Relaxed point defects in AgSnF5 (C2/c)

Each is one defect in a periodic cell, named by the atoms that it adds and removes. Nearby atoms may have rearranged, and its site needn't be the most stable one. Unless it was free, the lattice is the bulk crystal's, which may come from another functional.

Zn in place of one Sn atom (Ag8F40Sn7Zn, charge -2), loosely relaxed in r2SCAN:
56
Lattice="-5.7648 0 -7.5753 3.4319 -6.7228 -7.4117 -3.4319 -6.7228 7.4117" pbc="T T T"
F -3.092 -6.484 -12.961
F -3.702 -8.67 -11.22
Sn -3.894 -6.711 -11.176
F -2.18 -6.512 -10.23
Ag -4.976 -10.361 -9.273
F -4.746 -7.02 -9.308
Ag -0.034 -6.641 -9.204
F -2.674 -3.041 -8.668
F -2.744 -9.601 -8.52
F 1.774 -5.983 -8.128
F -5.31 -4.817 -7.571
Sn -1.173 -10.083 -7.497
F -1.549 -5.286 -7.496
F -5.116 -11.533 -7.338
F -0.752 -8.181 -7.294
F -4.137 -7.123 -6.564
Ag -6.541 -10.467 -5.818
F -2.371 -3.207 -5.813
F -2.267 -9.967 -5.745
Ag -1.943 -6.809 -5.599
F 0.057 -6.91 -4.352
F -4.759 -3.72 -4.416
F -4.66 -10.409 -4.283
F -7.293 -8.668 -4.189
F -2.466 -12.021 -3.812
F -3.139 -8.157 -3.775
F -2.628 -5.287 -3.799
Sn -2.945 -3.344 -3.829
F -3.296 -1.423 -3.767
Sn -2.819 -10.1 -3.749
F 1.53 -4.778 -3.382
F -1.106 -3.037 -3.287
F -1.002 -9.721 -3.174
F -5.822 -6.53 -3.224
Ag -3.822 -6.635 -1.976
F -3.384 -10.238 -1.763
F -3.508 -3.477 -1.835
Ag 0.783 -2.979 -1.762
F -1.625 -6.324 -1.013
F -5.023 -5.263 -0.289
F -0.647 -1.915 -0.24
Sn -4.594 -10.085 -0.082
F -4.208 -8.16 -0.08
F -0.452 -8.632 -0.01
Sn 0.001 -6.724 -0.002
Zn -0.001 -0.004 0.001
F -7.54 -7.462 0.557
F -3.034 -3.843 0.939
F -3.083 -10.404 1.094
Ag -5.726 -6.804 1.626
F -1.016 -6.43 1.729
Ag -0.799 -3.098 1.692
F -3.582 -6.937 2.65
Sn -1.868 -6.734 3.597
F -2.063 -4.775 3.634
F -2.674 -6.957 5.382

Zn in place of one Sn atom (Ag8F40Sn7Zn), loosely relaxed in r2SCAN:
56
Lattice="-5.7648 0 -7.5753 3.4319 -6.7228 -7.4117 -3.4319 -6.7228 7.4117" pbc="T T T"
Zn -2.334 -6.725 -14.977
F -3.137 -6.462 -12.992
Sn -3.911 -6.697 -11.188
F -3.836 -8.68 -11.113
F -4.134 -4.747 -10.983
F -2.127 -6.612 -10.327
Ag -4.892 -10.173 -9.393
F -4.687 -6.87 -9.282
Ag -0.149 -6.678 -9.242
F -2.791 -3.151 -8.51
F -2.863 -9.854 -8.402
F 1.686 -6.593 -8.213
F -5.567 -11.508 -7.742
F -1.377 -5.324 -7.504
F -5.552 -4.772 -7.542
Sn -1.16 -3.37 -7.476
F -0.942 -8.145 -7.446
F -4.119 -6.936 -6.532
Ag -6.542 -10.424 -5.816
F -2.146 -10.048 -5.68
F -2.242 -3.275 -5.733
Ag -1.954 -6.775 -5.583
F -4.734 -3.532 -4.467
F -4.661 -10.304 -4.448
F 0.041 -6.867 -4.359
F -3.021 -8.16 -3.775
F -2.749 -5.311 -3.782
Sn -2.912 -3.355 -3.798
F -3.068 -1.394 -3.831
F -2.694 -12.075 -3.711
Sn -2.854 -10.115 -3.749
F -5.803 -6.59 -3.211
F -1.029 -9.935 -3.092
F -1.112 -3.175 -3.081
Ag -3.818 -6.693 -1.973
F -3.633 -3.434 -1.871
F -3.508 -10.183 -1.807
Ag 0.793 -3.026 -1.745
F -1.651 -6.515 -1.029
F -4.83 -5.329 -0.102
Sn -4.602 -3.376 -0.068
F -0.223 -8.685 -0.016
F -4.372 -8.139 -0.042
Sn -0.003 -6.729 0.007
F -0.196 -1.941 0.18
F -7.453 -6.856 0.66
F -2.91 -3.62 0.852
F -2.964 -10.312 0.975
Ag -5.62 -6.79 1.693
F -1.088 -6.605 1.721
Ag -0.868 -3.284 1.825
F -3.64 -6.869 2.776
F -1.627 -8.719 3.447
F -1.936 -4.786 3.549
Sn -1.855 -6.766 3.63
F -2.622 -6.99 5.44

Zn in place of one Sn atom (Ag8F40Sn7Zn, charge -1, atomic moments summing to 1 μB), loosely relaxed in r2SCAN:
56
Lattice="-5.7648 0 -7.5753 3.4319 -6.7228 -7.4117 -3.4319 -6.7228 7.4117" pbc="T T T"
F -3.132 -6.438 -12.99
F -3.797 -8.661 -11.186
Sn -3.92 -6.689 -11.199
F -4.178 -4.75 -10.96
F -2.156 -6.571 -10.314
Ag -4.905 -10.174 -9.382
F -4.712 -6.942 -9.302
Ag -0.155 -6.651 -9.243
F -2.719 -3.017 -8.601
F -2.776 -9.711 -8.51
F 1.682 -6.481 -8.194
F -5.489 -11.504 -7.66
Sn -5.763 -6.725 -7.577
F -1.514 -5.292 -7.559
F -5.419 -4.792 -7.547
Sn -1.166 -3.361 -7.495
F -0.856 -8.152 -7.357
F -4.123 -7.044 -6.562
Ag -6.555 -10.436 -5.824
F -2.327 -3.238 -5.788
F -2.256 -10.034 -5.747
Ag -1.954 -6.765 -5.606
F -4.692 -10.324 -4.358
F 0.027 -6.858 -4.354
F -4.749 -3.594 -4.392
F -2.633 -12.049 -3.762
Sn -2.854 -10.099 -3.768
F -3.067 -8.148 -3.791
F -2.7 -5.298 -3.788
Sn -2.911 -3.347 -3.811
F -3.129 -1.396 -3.815
F -1.016 -9.85 -3.187
F -5.793 -6.586 -3.222
F -1.072 -3.124 -3.218
Ag -3.809 -6.68 -1.971
F -3.437 -10.207 -1.789
F -3.51 -3.411 -1.831
Ag 0.791 -3.008 -1.752
F -1.638 -6.405 -1.019
F -4.91 -5.293 -0.221
Sn -4.6 -3.361 -0.083
F -0.344 -8.656 -0.03
F -4.249 -8.152 -0.02
Zn -0.001 -0.001 -0.001
F -0.277 -1.944 0.084
F -7.448 -6.969 0.616
F -2.99 -3.734 0.931
F -3.045 -10.427 1.024
Ag -5.611 -6.794 1.665
F -1.049 -6.508 1.724
Ag -0.862 -3.276 1.803
F -3.607 -6.872 2.733
F -1.589 -8.695 3.386
Sn -1.845 -6.756 3.621
F -1.966 -4.784 3.603
F -2.635 -7.001 5.412

Al in place of one Sn atom (Ag8AlF40Sn7, charge -1), relaxed in r2SCAN:
56
Lattice="-5.7648 0 -7.5753 3.4319 -6.7228 -7.4117 -3.4319 -6.7228 7.4117" pbc="T T T"
F -3.002 -6.767 -13.132
Sn -3.858 -6.736 -11.284
F -3.699 -8.686 -11.124
F -2.138 -6.481 -10.387
F -4.756 -6.73 -9.38
Ag -4.936 -10.328 -9.325
Ag -0.05 -6.645 -9.253
F -2.791 -3.139 -8.536
F -2.86 -9.72 -8.365
F 1.811 -6.352 -7.996
F -1.441 -5.306 -7.467
F -5.539 -4.77 -7.479
Sn -1.167 -3.363 -7.495
F -5.443 -11.687 -7.426
F -0.812 -8.158 -7.421
F -4.085 -6.985 -6.616
Ag -6.547 -10.266 -5.794
F -2.243 -3.191 -5.751
F -2.088 -9.918 -5.666
Ag -1.934 -6.836 -5.611
F -4.609 -10.361 -4.468
F 0.128 -6.983 -4.491
F -4.709 -3.724 -4.543
F -2.504 -12 -3.77
Sn -2.827 -10.069 -3.752
F -7.401 -8.657 -3.845
F -3.158 -8.132 -3.772
F -2.611 -5.315 -3.806
Sn -2.939 -3.377 -3.828
F -3.259 -1.445 -3.808
F 1.636 -4.791 -3.734
F -5.898 -6.464 -3.077
F -1.156 -3.088 -3.112
F -1.058 -9.718 -3.036
Ag -3.83 -6.611 -1.967
F -3.676 -3.526 -1.913
F -3.522 -10.261 -1.829
Ag 0.785 -3.186 -1.789
F -1.679 -6.458 -0.959
F -4.947 -5.287 -0.156
F -0.319 -1.756 -0.158
F -0.224 -8.673 -0.098
F -4.326 -8.142 -0.113
Sn -4.597 -3.361 -0.083
Sn 0.001 -6.722 0
F -7.578 -7.087 0.426
F -2.901 -3.724 0.788
F -2.973 -10.308 0.954
Ag -5.714 -6.8 1.674
Ag -0.827 -3.109 1.744
F -1.005 -6.715 1.805
F -3.626 -6.969 2.806
F -2.068 -4.762 3.546
Sn -1.908 -6.712 3.706
F -2.769 -6.682 5.554
Al -3.432 -6.722 7.409

Al in place of one Sn atom (Ag8AlF40Sn7, charge +1, atomic moments summing to 2 μB), loosely relaxed in r2SCAN:
56
Lattice="-5.7648 0 -7.5753 3.4319 -6.7228 -7.4117 -3.4319 -6.7228 7.4117" pbc="T T T"
F -3.028 -6.706 -13.139
Sn -3.886 -6.724 -11.283
F -3.814 -8.686 -11.132
F -2.142 -6.566 -10.376
F -4.804 -6.698 -9.403
Ag -4.923 -10.296 -9.33
Ag -4.946 -3.174 -9.335
Ag -0.085 -6.67 -9.24
F -2.946 -9.926 -8.253
F -2.943 -3.253 -8.282
F 1.78 -6.565 -8.049
Al -5.765 -13.438 -7.568
F -5.639 -11.633 -7.552
Sn -5.76 -6.72 -7.562
Sn -1.163 -10.082 -7.48
F -0.982 -8.121 -7.534
F -5.646 -4.752 -7.535
F -1.3 -5.314 -7.39
F -4.03 -6.846 -6.65
Ag -6.57 -10.289 -5.798
F -1.951 -9.971 -5.596
Ag -1.962 -6.78 -5.594
F -1.969 -3.231 -5.605
F -4.596 -10.251 -4.666
F -4.618 -3.521 -4.668
F 0.101 -6.882 -4.534
Sn -2.866 -10.084 -3.768
F -7.485 -8.673 -3.82
F -3.025 -8.125 -3.812
Sn -2.888 -3.35 -3.78
F -3.042 -1.387 -3.831
F -2.724 -12.048 -3.727
F -2.718 -5.307 -3.734
F 1.712 -4.758 -3.73
F -5.863 -6.559 -3.011
F -1.132 -9.921 -2.889
F -1.163 -3.164 -2.878
Ag -3.795 -6.656 -1.959
F -3.809 -3.466 -1.955
F -3.782 -10.203 -1.943
F -1.723 -6.591 -0.903
F -4.455 -8.12 -0.161
Sn -4.595 -10.078 -0.069
F -0.104 -8.686 -0.018
F -4.774 -5.32 -0.012
F -0.136 -1.792 -0.01
F -7.555 -6.858 0.492
F -2.814 -10.18 0.734
F -2.81 -3.52 0.702
Ag -5.682 -6.766 1.688
F -0.954 -6.729 1.849
Ag -0.825 -3.152 1.768
F -3.622 -6.851 2.829
F -1.926 -4.743 3.57
Sn -1.875 -6.706 3.731
F -2.74 -6.702 5.584

Al in place of one Sn atom (Ag8AlF40Sn7, atomic moments summing to 1 μB), loosely relaxed in r2SCAN:
56
Lattice="-5.7648 0 -7.5753 3.4319 -6.7228 -7.4117 -3.4319 -6.7228 7.4117" pbc="T T T"
F -3.058 -6.713 -13.156
Sn -3.897 -6.724 -11.296
F -3.838 -8.682 -11.147
F -2.149 -6.58 -10.411
F -4.804 -6.711 -9.405
Ag -0.095 -6.696 -9.255
F -2.865 -3.309 -8.453
F -2.846 -9.906 -8.447
F 1.809 -6.628 -8.082
F -5.67 -11.651 -7.559
Al -5.763 -0.002 -7.574
F -0.994 -8.127 -7.464
F -1.243 -5.323 -7.457
F -5.658 -4.758 -7.525
F -4.042 -6.855 -6.664
Ag -6.571 -10.284 -5.798
Ag -6.587 -3.156 -5.792
F -2.178 -10.031 -5.713
F -2.178 -3.305 -5.713
Ag -1.958 -6.764 -5.61
F -4.691 -10.208 -4.492
F 0.086 -6.87 -4.525
F -4.699 -3.515 -4.488
F -7.457 -8.681 -3.883
F -2.76 -12.041 -3.754
Sn -2.878 -10.08 -3.787
F -3.014 -8.12 -3.816
F -2.75 -5.325 -3.764
Sn -2.888 -3.365 -3.792
F -3.01 -1.405 -3.823
F 1.69 -4.764 -3.694
F -1.067 -9.931 -3.095
F -5.851 -6.575 -3.058
F -1.074 -3.236 -3.087
Ag -3.81 -6.682 -1.968
F -3.588 -10.138 -1.865
F -3.583 -3.418 -1.864
Ag 0.824 -10.293 -1.786
Ag 0.805 -3.158 -1.781
F -1.725 -6.593 -0.918
Sn -4.6 -10.083 -0.084
F -0.106 -8.69 -0.058
F -4.523 -8.12 -0.119
F -4.766 -5.319 -0.11
Sn -4.594 -3.362 -0.082
Sn -0.001 -6.724 -0.003
F -0.09 -1.8 -0.012
F -7.569 -6.821 0.506
F -2.902 -10.134 0.873
F -2.909 -3.535 0.872
Ag -5.671 -6.751 1.68
F -0.966 -6.737 1.822
F -3.62 -6.863 2.836
F -1.925 -4.761 3.566
Sn -1.87 -6.72 3.717
F -2.703 -6.734 5.58

Mn in place of one Sn atom (Ag8F40MnSn7, charge +3, atomic moments summing to 3.9 μB), loosely relaxed in r2SCAN:
56
Lattice="-5.7648 0 -7.5753 3.4319 -6.7228 -7.4117 -3.4319 -6.7228 7.4117" pbc="T T T"
F -3.106 -6.73 -13.246
F -3.986 -4.756 -11.403
F -3.933 -8.689 -11.322
Sn -3.953 -6.723 -11.332
F -2.2 -6.674 -10.453
Ag -4.918 -10.131 -9.373
F -4.853 -6.729 -9.443
Ag -0.173 -6.7 -9.291
F -2.969 -3.368 -8.275
F -2.981 -9.979 -8.229
F 1.772 -6.66 -8.191
F -5.711 -11.631 -7.554
F -1.056 -8.118 -7.554
F -1.178 -5.325 -7.421
F -4.007 -6.718 -6.713
Ag -6.597 -10.148 -5.77
F -1.911 -10.063 -5.59
Ag -1.991 -6.743 -5.638
F -1.948 -3.333 -5.604
F -4.602 -10.125 -4.716
F -4.625 -3.445 -4.725
F 0.027 -6.75 -4.577
F -2.891 -8.118 -3.861
Sn -2.873 -10.084 -3.785
Sn -2.895 -3.374 -3.792
F -2.937 -1.41 -3.833
F -2.847 -12.053 -3.724
F -2.877 -5.341 -3.719
F -5.79 -6.696 -2.999
F -1.158 -3.339 -2.874
F -1.151 -10.041 -2.847
F -3.826 -10.095 -1.975
F -3.848 -3.407 -1.985
Ag -3.769 -6.703 -1.948
Ag 0.832 -3.305 -1.811
F -1.755 -6.706 -0.879
Mn -9.192 -6.723 -0.166
Sn -4.599 -10.08 -0.082
F -4.592 -8.112 -0.144
F -4.695 -5.323 -0.065
Sn -4.595 -3.361 -0.083
Sn -0.001 -6.714 -0.002
F 0.018 -4.732 -0.04
F -0.046 -1.813 -0.026
F -0.034 -8.691 0.057
F -7.531 -6.782 0.615
F -2.795 -10.075 0.696
F -2.783 -3.438 0.672
Ag -5.59 -6.755 1.717
Ag -0.842 -3.336 1.803
F -0.915 -6.694 1.863
F -3.565 -6.766 2.878
F -1.825 -4.757 3.739
F -1.778 -8.688 3.818
Sn -1.808 -6.722 3.751
F -2.651 -6.713 5.666

Mn in place of one Sn atom (Ag8F40MnSn7, charge +1, atomic moments summing to 1.9 μB), loosely relaxed in r2SCAN:
56
Lattice="-5.7648 0 -7.5753 3.4319 -6.7228 -7.4117 -3.4319 -6.7228 7.4117" pbc="T T T"
F -3.078 -6.734 -13.219
Sn -3.954 -6.719 -11.325
F -3.844 -8.678 -11.211
F -2.209 -6.541 -10.47
Ag -4.916 -10.166 -9.38
F -4.862 -6.701 -9.447
Ag -4.927 -3.303 -9.381
Ag -0.17 -6.676 -9.294
F -2.975 -9.917 -8.199
F -2.984 -3.28 -8.195
F 1.777 -6.591 -8.137
F -5.646 -11.641 -7.528
F -0.991 -8.129 -7.501
F -1.255 -5.329 -7.467
F -5.656 -4.754 -7.543
Sn -1.165 -3.364 -7.491
F -4.018 -6.847 -6.715
Ag -6.596 -10.14 -5.777
F -1.882 -9.995 -5.572
Ag -1.991 -6.77 -5.632
F -1.875 -3.301 -5.569
F -4.572 -10.238 -4.745
F -4.574 -3.542 -4.749
F 0.061 -6.892 -4.607
F -2.722 -12.038 -3.76
Sn -2.88 -10.078 -3.785
F -7.408 -8.677 -3.773
F -3.037 -8.119 -3.823
F -2.727 -5.333 -3.751
F 1.643 -4.759 -3.807
Sn -2.886 -3.372 -3.787
F -3.049 -1.414 -3.812
F -5.825 -6.542 -2.981
F -1.191 -9.914 -2.823
F -1.194 -3.214 -2.828
F -3.888 -10.151 -2.003
F -3.882 -3.462 -1.998
Ag -3.779 -6.678 -1.945
F -1.747 -6.59 -0.869
F -4.508 -8.121 -0.107
F -4.771 -5.323 -0.072
Sn -4.597 -3.364 -0.08
F -0.117 -1.81 -0.057
F -0.11 -8.685 -0.041
Sn 0 -6.72 -0.004
F -2.777 -10.171 0.622
F -7.542 -6.865 0.555
F -2.791 -3.538 0.633
Ag -5.6 -6.764 1.719
Ag -0.841 -3.272 1.798
F -0.908 -6.741 1.861
F -3.56 -6.895 2.893
F -1.919 -4.759 3.624
Sn -1.811 -6.718 3.74
F -2.685 -6.7 5.635
Mn -3.431 -6.724 7.406

Mn in place of one Sn atom (Ag8F40MnSn7, charge -1, atomic moments summing to 3.9 μB), relaxed in r2SCAN:
56
Lattice="-5.7648 0 -7.5753 3.4319 -6.7228 -7.4117 -3.4319 -6.7228 7.4117" pbc="T T T"
F -3.077 -6.578 -12.989
Sn -3.938 -6.711 -11.216
F -3.708 -8.666 -11.129
F -2.242 -6.433 -10.275
Ag -4.906 -10.221 -9.384
F -4.822 -6.853 -9.365
Ag -0.139 -6.632 -9.272
F -2.803 -3.094 -8.503
F -2.835 -9.682 -8.395
F 1.765 -6.338 -8.092
F -5.399 -11.611 -7.507
F -1.467 -5.3 -7.475
F -5.478 -4.778 -7.535
Sn -1.166 -3.361 -7.495
F -0.772 -8.168 -7.418
F -4.066 -7.015 -6.653
Ag -6.567 -10.345 -5.763
F -2.115 -9.91 -5.68
F -2.212 -3.178 -5.734
Ag -1.952 -6.836 -5.612
F -4.611 -10.425 -4.48
F -4.688 -3.727 -4.535
F 0.059 -7.001 -4.441
F -7.25 -8.675 -3.988
F -2.487 -12.01 -3.767
Sn -2.841 -10.083 -3.762
F -3.194 -8.153 -3.784
F -2.572 -5.293 -3.795
Sn -2.924 -3.363 -3.816
F -3.277 -1.435 -3.81
F 1.487 -4.77 -3.59
F -5.823 -6.445 -3.138
F -1.154 -3.021 -3.097
F -1.078 -9.717 -3.043
Ag -3.812 -6.611 -1.966
F -3.651 -3.536 -1.898
F -3.552 -10.268 -1.844
Ag 0.803 -3.1 -1.816
F -1.698 -6.43 -0.925
F -4.993 -5.278 -0.16
F -4.298 -8.146 -0.103
Sn -4.599 -3.362 -0.083
F -0.366 -1.835 -0.071
F -0.286 -8.667 -0.043
Sn 0.001 -6.723 -0.002
F -7.529 -7.108 0.513
F -2.931 -3.764 0.818
F -2.961 -10.352 0.925
Ag -5.625 -6.814 1.695
F -0.942 -6.593 1.787
Ag -0.86 -3.226 1.805
F -3.522 -7.014 2.696
Sn -1.826 -6.735 3.638
F -2.057 -4.781 3.551
F -2.687 -6.868 5.41
Mn -3.431 -6.723 7.41

Mn in place of one Sn atom (Ag8F40MnSn7, atomic moments summing to 2.9 μB), loosely relaxed in r2SCAN:
56
Lattice="-5.7648 0 -7.5753 3.4319 -6.7228 -7.4117 -3.4319 -6.7228 7.4117" pbc="T T T"
F -3.05 -6.638 -13.2
Sn -3.926 -6.718 -11.305
F -3.71 -8.664 -11.221
F -2.181 -6.459 -10.471
Ag -4.914 -10.134 -9.38
F -4.82 -6.797 -9.421
Ag -0.162 -6.643 -9.288
F -2.827 -3.121 -8.476
F -2.844 -9.718 -8.401
F 1.777 -6.478 -8.113
F -5.522 -11.644 -7.549
F -1.409 -5.313 -7.517
F -5.512 -4.773 -7.514
Sn -1.166 -3.361 -7.495
F -0.807 -8.156 -7.445
F -4.058 -6.992 -6.678
Ag -6.572 -10.208 -5.763
F -2.124 -9.928 -5.688
F -2.194 -3.218 -5.723
Ag -1.97 -6.818 -5.624
F 0.11 -6.973 -4.594
F -4.633 -10.39 -4.507
F -4.681 -3.694 -4.52
F -7.324 -8.669 -3.854
F -2.563 -12.018 -3.762
Sn -2.861 -10.074 -3.775
F -3.18 -8.139 -3.799
F -2.584 -5.307 -3.781
Sn -2.904 -3.371 -3.803
F -3.202 -1.427 -3.817
F 1.559 -4.777 -3.724
F -1.084 -9.752 -3.058
F -1.131 -3.056 -3.071
F -5.874 -6.473 -2.984
Ag -3.795 -6.628 -1.953
F -3.57 -10.228 -1.856
F -3.641 -3.516 -1.891
Ag 0.807 -3.237 -1.816
F -1.706 -6.453 -0.9
F -0.251 -8.673 -0.064
F -4.356 -8.134 -0.06
F -4.959 -5.289 -0.131
Sn -4.598 -3.362 -0.083
Sn 0 -6.723 -0.002
F -0.244 -1.802 -0.03
Mn 0 0 -0.002
F -7.543 -6.968 0.536
F -2.92 -3.725 0.823
F -2.937 -10.326 0.898
Ag -5.603 -6.803 1.71
F -0.943 -6.65 1.843
Ag -0.85 -3.313 1.803
F -3.583 -6.986 2.893
F -2.055 -4.782 3.642
Sn -1.838 -6.729 3.727
F -2.715 -6.808 5.622
